Relaxed point defects in AgSrSF (P4/nmm)

Each is one defect in a periodic cell, named by the atoms that it adds and removes. Nearby atoms may have rearranged, and its site needn't be the most stable one. Unless it was free, the lattice is the bulk crystal's, which may come from another functional.

Na in place of one Sr atom (Ag32F32NaS32Sr31, charge -1), relaxed in r2SCAN+rVV10:
128
Lattice="8.0935 8.0935 -9.036 8.0935 -8.0935 -9.036 -8.0935 8.0935 -9.036" pbc="T T T"
S 7.05 7.051 -24.344
Ag 7.093 5.074 -22.593
Ag 5.064 7.083 -22.592
S 5.05 5.052 -20.828
S 9.104 5.052 -20.834
S 5.051 9.105 -20.837
Sr 3.018 3.019 -19.459
Sr 7.077 3.032 -19.483
Sr 11.132 3.032 -19.484
Sr 3.03 7.076 -19.481
Sr 7.082 7.083 -19.506
Sr 3.031 11.134 -19.481
F 3.046 1.012 -18.099
F 7.071 1.012 -18.07
F 11.138 1.012 -18.071
F 15.163 1.012 -18.099
F 1.011 3.046 -18.097
F 5.063 3.041 -18.072
F 9.104 3.033 -18.077
F 3.04 5.062 -18.072
F 7.084 5.062 -18.081
F 1.01 7.07 -18.065
F 5.062 7.083 -18.078
F 3.032 9.105 -18.077
F 1.01 11.14 -18.065
F 1.011 15.165 -18.097
Na 1.012 1.012 -17.014
Sr 5.005 1.012 -16.665
Sr 9.105 1.012 -16.667
Sr 13.203 1.011 -16.666
Sr 1.011 5.003 -16.663
Sr 5.058 5.058 -16.659
Sr 9.105 5.058 -16.67
Sr 1.011 9.105 -16.664
Sr 5.058 9.105 -16.669
Sr 1.011 13.207 -16.663
S 3.066 -1.043 -15.308
S 7.09 -1.012 -15.318
S 11.12 -1.012 -15.318
S 7.09 3.035 -15.318
S 11.12 3.035 -15.318
S -1.044 3.066 -15.308
S 3.066 3.066 -15.308
S -1.012 7.089 -15.316
S 3.035 7.089 -15.316
S 7.081 7.082 -15.315
S -1.012 11.122 -15.316
S 3.035 11.122 -15.316
Ag 3.021 -3.019 -13.557
Ag 7.074 -3.03 -13.558
Ag 11.131 -3.031 -13.558
Ag 1.01 -0.981 -13.635
Ag 5.048 -1.007 -13.554
Ag 9.104 -1.009 -13.557
Ag -1.007 1.01 -13.628
Ag 3.023 1.013 -13.631
Ag 7.075 1.012 -13.566
Ag 11.133 1.012 -13.567
Ag -3.028 3.033 -13.555
Ag 1.007 3.004 -13.635
Ag 5.049 3.031 -13.554
Ag 9.104 3.033 -13.558
Ag -1.002 5.044 -13.557
Ag 3.02 5.041 -13.557
Ag 7.075 5.054 -13.558
Ag -3.027 7.074 -13.554
Ag 1.011 7.075 -13.557
Ag 5.047 7.073 -13.554
Ag 9.104 7.078 -13.553
Ag -1.009 9.105 -13.562
Ag 3.029 9.105 -13.562
Ag 7.071 9.105 -13.556
Ag -3.026 11.137 -13.554
Ag 1.011 11.136 -13.557
Ag 5.047 11.137 -13.554
S 5.064 -3.042 -11.792
S 9.103 -3.029 -11.808
S 1.011 1.012 -11.82
S 5.064 1.012 -11.8
S 9.104 1.012 -11.797
S -3.044 5.065 -11.792
S 1.01 5.065 -11.799
S 5.063 5.065 -11.792
S 9.104 5.052 -11.808
S -3.03 9.105 -11.808
S 1.011 9.105 -11.797
S 5.05 9.105 -11.808
Sr 3.032 -1.01 -10.471
Sr -1.011 3.034 -10.47
Sr 3.032 3.034 -10.471
Sr 7.096 -5.074 -10.423
Sr 7.084 -1.017 -10.445
Sr 7.084 3.04 -10.446
Sr -5.075 7.098 -10.423
Sr -1.017 7.085 -10.448
Sr 3.038 7.085 -10.448
Sr 7.097 7.098 -10.423
F 5.052 -5.052 -9.036
F 3.032 -3.031 -9.045
F 7.075 -3.031 -9.037
F 1.011 -1.01 -9.047
F 5.053 -1.01 -9.042
F -1.01 1.012 -9.049
F 3.033 1.012 -9.049
F 7.083 1.012 -9.041
F -3.032 3.033 -9.042
F 1.011 3.033 -9.047
F 5.053 3.033 -9.042
F -5.053 5.054 -9.037
F -1.01 5.055 -9.045
F 3.032 5.055 -9.046
F 7.075 5.054 -9.037
F -3.03 7.076 -9.036
F 1.011 7.083 -9.041
F 5.052 7.075 -9.036
Sr 5.058 -3.035 -7.623
Sr 1.011 1.012 -7.635
Sr 5.058 1.012 -7.633
Sr -3.035 5.059 -7.623
Sr 1.011 5.058 -7.634
Sr 5.058 5.059 -7.624
S 3.035 -1.011 -6.279
S -1.012 3.035 -6.279
S 3.035 3.035 -6.28
Ag 3.039 -3.04 -4.522
Ag 3.042 1.012 -4.52
Ag 1.01 3.039 -4.517
S 1.01 1.012 -2.791
